Relaxed structures: Pnnm OsP2(010) on Fd-3m Si(100)

6 cells of OsP2(010) on 6 of Si(100), with [001] along [01-3]; the film is strained by +2.8% and −3.8% in the plane and −0.3% along its normal. The learned potential PET-MAD placed the film on the substrate, for up to three pairs of terminations. DFT then relaxed up to 6 Å on each side of the interface, with the rest of the substrate held and the rest of the film rigid, and the same atoms of each slab alone.

The interface (12 H, 48 Os, 96 P and 102 Si atoms), relaxed in r2SCAN+rVV10:
258
Lattice="3.8403 7.6806 0 -7.6806 7.6806 0 0 0 60.48" pbc="T T F"
H -1.918 5.5 6.952
H 1.923 5.5 6.952
H -5.758 9.34 6.952
H -1.918 9.34 6.952
H 1.923 9.34 6.952
H -1.918 13.18 6.952
H -1.926 3.691 8.102
H -5.766 7.531 8.102
H -1.926 7.531 8.102
H 1.915 7.531 8.102
H -5.766 11.371 8.102
H -1.926 11.371 8.102
Si -1.92 2.223 8.326
Si -5.761 6.063 8.326
Si -1.92 6.063 8.326
Si 1.92 6.063 8.326
Si -5.761 9.904 8.326
Si -1.92 9.904 8.326
Si -0.001 1.896 9.617
Si -3.842 5.736 9.617
Si -0.001 5.736 9.617
Si -3.842 9.576 9.617
Si -0.001 9.576 9.617
Si -3.842 13.416 9.617
Si 0 3.818 10.973
Si -3.84 7.658 10.973
Si 0 7.658 10.973
Si -3.84 11.499 10.973
Si 0 11.499 10.973
Si -3.84 15.339 10.973
Si -1.921 3.842 12.329
Si 1.92 3.842 12.329
Si -5.761 7.683 12.329
Si -1.921 7.683 12.329
Si 1.92 7.683 12.329
Si -1.921 11.523 12.329
Si -1.92 1.92 13.684
Si -5.76 5.76 13.684
Si -1.92 5.76 13.684
Si 1.92 5.76 13.684
Si -5.76 9.601 13.684
Si -1.92 9.601 13.684
Si 0 1.92 15.042
Si -3.84 5.76 15.042
Si 0 5.76 15.042
Si -3.84 9.601 15.042
Si 0 9.601 15.042
Si -3.84 13.441 15.042
Si 0 0 16.399
Si -3.84 3.84 16.399
Si 0 3.84 16.399
Si -3.84 7.681 16.399
Si 0 7.681 16.399
Si -3.84 11.521 16.399
Si -1.92 3.84 17.757
Si 1.92 3.84 17.757
Si -5.76 7.681 17.757
Si -1.92 7.681 17.757
Si 1.92 7.681 17.757
Si -1.92 11.521 17.757
Si -1.92 1.92 19.115
Si -5.76 5.76 19.115
Si -1.92 5.76 19.115
Si 1.92 5.76 19.115
Si -5.76 9.601 19.115
Si -1.92 9.601 19.115
Si 0 1.92 20.473
Si -3.84 5.76 20.473
Si 0 5.76 20.473
Si -3.84 9.601 20.473
Si 0 9.601 20.473
Si -3.84 13.441 20.473
Si 0 0 21.83
Si -3.84 3.84 21.83
Si 0 3.84 21.83
Si -3.84 7.681 21.83
Si 0 7.681 21.83
Si -3.84 11.521 21.83
Si -1.92 3.84 23.188
Si 1.92 3.84 23.188
Si -5.76 7.681 23.188
Si -1.92 7.681 23.188
Si 1.92 7.681 23.188
Si -1.92 11.521 23.188
Si -1.92 1.92 24.546
Si -5.76 5.76 24.546
Si -1.92 5.76 24.546
Si 1.92 5.76 24.546
Si -5.76 9.601 24.546
Si -1.92 9.601 24.546
Si 0.002 1.912 25.885
Si -0.002 5.729 25.883
Si -3.838 5.867 25.901
Si -3.839 9.467 25.903
Si -0.012 9.584 25.904
Si -3.832 13.477 25.932
Si -3.845 3.922 27.124
Si -3.822 11.425 27.099
Si -0.01 3.811 27.243
Si -0.038 7.617 27.242
Si 0.021 0.077 27.339
Si -3.862 7.656 27.503
Si -1.93 11.564 28.44
Si -1.986 3.809 28.513
Si -5.699 11.417 28.47
Si 1.866 7.734 28.6
Si -1.851 7.547 28.836
Si -5.847 7.707 28.917
Si 2.565 5.699 29.554
Si -1.07 9.687 29.587
Si 1.28 9.675 29.867
Si -2.738 13.268 29.887
Si -1.802 5.485 30.115
Si -5.479 9.815 30.174
P -2.974 7.903 31.459
P 2.924 7.853 31.502
P 0.345 2.716 31.578
P -4.022 5.366 31.562
P 1.62 5.426 31.594
P -1.684 10.378 31.627
Os -1.852 2.226 32.245
Os -0.568 4.867 32.194
Os -3.9 9.939 32.248
Os -2.402 12.528 32.215
Os -5.063 7.375 32.384
Os 0.719 7.426 32.397
P -2.704 4.389 33.034
P -1.487 7.019 32.977
P -4.609 12.121 32.986
P -3.403 14.638 33.035
P -5.99 9.518 33.105
P -0.184 9.548 33.051
P 0.139 4.419 34.426
P -3.09 9.564 34.434
P -1.784 12.094 34.438
P -1.158 1.871 34.463
P -4.37 6.982 34.464
P 1.39 6.992 34.474
Os 1.008 2.301 35.247
Os -3.451 4.844 35.214
Os 2.298 4.858 35.199
Os -2.207 7.439 35.195
Os 3.563 7.418 35.225
Os -0.911 9.984 35.226
P -1.291 5.313 35.937
P -3.212 12.985 35.949
P -2.582 2.744 35.968
P -5.798 7.862 35.971
P -0.045 7.87 35.967
P -4.499 10.434 35.958
P 0.298 2.747 37.415
P -4.182 5.307 37.415
P 1.579 5.307 37.415
P -2.902 7.867 37.415
P 2.859 7.867 37.415
P -1.622 10.428 37.415
Os -1.866 2.299 38.16
Os -0.586 4.859 38.16
Os -5.066 7.419 38.16
Os 0.694 7.419 38.16
Os -3.786 9.979 38.16
Os -2.506 12.539 38.16
P -2.749 4.426 38.903
P -1.469 6.986 38.903
P -5.949 9.546 38.903
P -0.189 9.546 38.903
P -4.669 12.106 38.903
P -3.389 14.666 38.903
P -1.148 1.865 40.352
P 0.132 4.425 40.352
P -4.348 6.985 40.352
P 1.412 6.985 40.352
P -3.068 9.546 40.352
P -1.788 12.106 40.352
Os 1.016 2.301 41.098
Os -3.465 4.861 41.098
Os 2.296 4.861 41.098
Os -2.185 7.421 41.098
Os 3.576 7.421 41.098
Os -0.904 9.981 41.098
P -2.581 2.743 41.84
P -1.3 5.303 41.84
P -5.781 7.864 41.84
P -0.02 7.864 41.84
P -4.501 10.424 41.84
P -3.221 12.984 41.84
P 0.298 2.747 43.289
P -4.182 5.307 43.289
P 1.579 5.307 43.289
P -2.902 7.867 43.289
P 2.859 7.867 43.289
P -1.622 10.428 43.289
Os -1.866 2.299 44.034
Os -0.586 4.859 44.034
Os -5.066 7.419 44.034
Os 0.694 7.419 44.034
Os -3.786 9.979 44.034
Os -2.506 12.539 44.034
P -2.749 4.426 44.777
P -1.469 6.986 44.777
P -5.949 9.546 44.777
P -0.189 9.546 44.777
P -4.669 12.106 44.777
P -3.389 14.666 44.777
P -1.148 1.865 46.227
P 0.132 4.425 46.227
P -4.348 6.985 46.227
P 1.412 6.985 46.227
P -3.068 9.546 46.227
P -1.788 12.106 46.227
Os 1.016 2.301 46.972
Os -3.465 4.861 46.972
Os 2.296 4.861 46.972
Os -2.185 7.421 46.972
Os 3.576 7.421 46.972
Os -0.904 9.981 46.972
P -2.581 2.743 47.715
P -1.3 5.303 47.715
P -5.781 7.864 47.715
P -0.02 7.864 47.715
P -4.501 10.424 47.715
P -3.221 12.984 47.715
P 0.287 2.762 49.159
P -4.194 5.322 49.159
P 1.567 5.322 49.159
P -2.913 7.882 49.159
P 2.847 7.882 49.159
P -1.633 10.442 49.159
Os -1.862 2.3 49.895
Os -0.582 4.861 49.895
Os -5.063 7.421 49.895
Os 0.698 7.421 49.895
Os -3.782 9.981 49.895
Os -2.502 12.541 49.895
P -2.75 4.439 50.643
P -1.47 6.999 50.643
P -5.95 9.559 50.643
P -0.189 9.559 50.643
P -4.67 12.12 50.643
P -3.39 14.68 50.643
P -1.107 1.844 52.102
P 0.173 4.404 52.102
P -4.307 6.964 52.102
P 1.453 6.964 52.102
P -3.027 9.524 52.102
P -1.747 12.085 52.102
Os 1.076 2.277 52.738
Os -3.405 4.837 52.738
Os 2.356 4.837 52.738
Os -2.125 7.397 52.738
Os 3.636 7.397 52.738
Os -0.844 9.958 52.738
P -2.548 2.781 53.59
P -1.268 5.341 53.59
P -5.748 7.901 53.59
P 0.012 7.901 53.59
P -4.468 10.461 53.59
P -3.188 13.021 53.59

The strained slab of Pnnm OsP2(010) alone (48 Os and 96 P atoms), relaxed in r2SCAN+rVV10:
144
Lattice="3.8403 7.6806 0 -7.6806 7.6806 0 0 0 35.84" pbc="T T F"
P 0.322 2.746 6.816
P -4.159 5.306 6.816
P 1.602 5.307 6.816
P -2.879 7.866 6.816
P 2.882 7.867 6.816
P -1.599 10.426 6.816
Os -1.817 2.23 7.754
Os -0.537 4.79 7.754
Os -5.017 7.349 7.754
Os 0.743 7.35 7.754
Os -3.737 9.91 7.754
Os -2.457 12.47 7.754
P -2.76 4.399 8.347
P -1.48 6.959 8.347
P -5.96 9.519 8.347
P -0.2 9.519 8.347
P -4.68 12.079 8.347
P -3.4 14.639 8.347
P -1.17 1.835 9.828
P 0.11 4.395 9.828
P -4.371 6.955 9.828
P 1.39 6.955 9.827
P -3.091 9.515 9.827
P -1.811 12.075 9.827
Os 0.995 2.273 10.575
Os -3.486 4.832 10.575
Os 2.275 4.833 10.575
Os -2.206 7.393 10.575
Os 3.555 7.393 10.575
Os -0.926 9.953 10.575
P -2.605 2.726 11.319
P -1.325 5.286 11.319
P -5.805 7.847 11.319
P -0.045 7.846 11.319
P -4.525 10.407 11.319
P -3.244 12.967 11.319
P 0.29 2.713 12.769
P -4.19 5.274 12.769
P 1.57 5.274 12.769
P -2.91 7.834 12.769
P 2.851 7.834 12.769
P -1.63 10.394 12.769
Os -1.874 2.265 13.514
Os -0.594 4.825 13.514
Os -5.074 7.385 13.514
Os 0.686 7.385 13.514
Os -3.794 9.945 13.514
Os -2.514 12.506 13.514
P -2.757 4.392 14.258
P -1.477 6.952 14.258
P -5.957 9.512 14.258
P -0.197 9.512 14.258
P -4.677 12.072 14.258
P -3.397 14.633 14.258
P -1.156 1.831 15.707
P 0.124 4.391 15.707
P -4.356 6.952 15.707
P 1.404 6.952 15.707
P -3.076 9.512 15.707
P -1.796 12.072 15.707
Os 1.008 2.267 16.452
Os -3.473 4.827 16.452
Os 2.288 4.827 16.452
Os -2.193 7.388 16.452
Os 3.568 7.388 16.452
Os -0.913 9.948 16.452
P -2.589 2.709 17.195
P -1.309 5.27 17.195
P -5.789 7.83 17.195
P -0.028 7.83 17.195
P -4.509 10.39 17.195
P -3.229 12.95 17.195
P 0.29 2.713 18.643
P -4.19 5.274 18.643
P 1.57 5.274 18.643
P -2.91 7.834 18.643
P 2.851 7.834 18.643
P -1.63 10.394 18.643
Os -1.874 2.265 19.389
Os -0.594 4.825 19.389
Os -5.074 7.385 19.389
Os 0.686 7.385 19.389
Os -3.794 9.945 19.389
Os -2.514 12.506 19.389
P -2.757 4.392 20.132
P -1.477 6.952 20.132
P -5.957 9.512 20.132
P -0.197 9.512 20.132
P -4.677 12.072 20.132
P -3.397 14.633 20.132
P -1.156 1.831 21.581
P 0.124 4.391 21.581
P -4.356 6.952 21.581
P 1.404 6.952 21.581
P -3.076 9.512 21.581
P -1.796 12.072 21.581
Os 1.008 2.267 22.326
Os -3.473 4.827 22.326
Os 2.288 4.827 22.326
Os -2.193 7.388 22.326
Os 3.568 7.388 22.326
Os -0.913 9.948 22.326
P -2.589 2.709 23.069
P -1.309 5.27 23.069
P -5.789 7.83 23.069
P -0.028 7.83 23.069
P -4.509 10.39 23.069
P -3.229 12.95 23.069
P 0.279 2.728 24.514
P -4.202 5.288 24.514
P 1.559 5.288 24.514
P -2.921 7.848 24.514
P 2.839 7.848 24.514
P -1.641 10.409 24.514
Os -1.87 2.267 25.25
Os -0.59 4.827 25.25
Os -5.071 7.387 25.25
Os 0.69 7.387 25.25
Os -3.791 9.947 25.25
Os -2.51 12.508 25.25
P -2.758 4.405 25.998
P -1.478 6.965 25.998
P -5.958 9.526 25.998
P -0.198 9.526 25.998
P -4.678 12.086 25.998
P -3.398 14.646 25.998
P -1.115 1.81 27.456
P 0.165 4.37 27.456
P -4.315 6.931 27.456
P 1.445 6.931 27.456
P -3.035 9.491 27.456
P -1.755 12.051 27.456
Os 1.068 2.243 28.093
Os -3.413 4.803 28.093
Os 2.348 4.803 28.093
Os -2.133 7.364 28.093
Os 3.628 7.364 28.093
Os -0.853 9.924 28.093
P -2.556 2.747 28.944
P -1.276 5.307 28.944
P -5.756 7.867 28.944
P 0.004 7.867 28.944
P -4.476 10.427 28.944
P -3.196 12.988 28.944
